Relaxed crystal structures

CePtCuGe2 (P4/nmm), relaxed in r2SCAN+rVV10:
{"group": "P4/nmm", "origin": 2, "cell": {"a": 4.245, "c": 10.127}, "sites": [["Ce", "2c", 0.25, 0.25, 0.2421], ["Pt", "2c", 0.25, 0.25, 0.6289], ["Cu", "2a", 0.75, 0.25, 0], ["Ge", "2b", 0.75, 0.25, 0.5], ["Ge", "2c", 0.25, 0.25, 0.8733]]}

Cu6ZnGe (P-6m2), relaxed in PBEsol:
{"group": "P-6m2", "cell": {"a": 5.136, "c": 4.185}, "sites": [["Cu", "3j", 0.5018, 0.4982, 0], ["Cu", "3k", 0.8325, 0.1675, 0.5], ["Zn", "1a", 0, 0, 0], ["Ge", "1d", "1/3", "2/3", 0.5]]}

Cu6AuGe (P-6m2), relaxed in r2SCAN+rVV10:
{"group": "P-6m2", "cell": {"a": 5.231, "c": 4.241}, "sites": [["Cu", "3j", 0.5016, 0.4984, 0], ["Cu", "3k", 0.8273, 0.1727, 0.5], ["Au", "1a", 0, 0, 0], ["Ge", "1d", "1/3", "2/3", 0.5]]}

Cu8Ge (Cmcm), relaxed in r2SCAN+rVV10:
{"group": "Cmcm", "cell": {"a": 7.63, "b": 13.231, "c": 4.161}, "sites": [["Ge", "4c", 0, 0.7785, 0.25], ["Cu", "4c", 0, 0.1088, 0.25], ["Cu", "4c", 0, 0.4456, 0.25], ["Cu", "8g", 0.334, 0.1093, 0.25], ["Cu", "8g", 0.3317, 0.4457, 0.25], ["Cu", "8g", 0.3338, 0.7786, 0.25]]}

Cu (P63/mmc), no spin, relaxed in r2SCAN+rVV10:
{"group": "P6_3/mmc", "cell": {"a": 2.516, "c": 4.122}, "sites": [["Cu", "2c", "1/3", "2/3", 0.25]]}
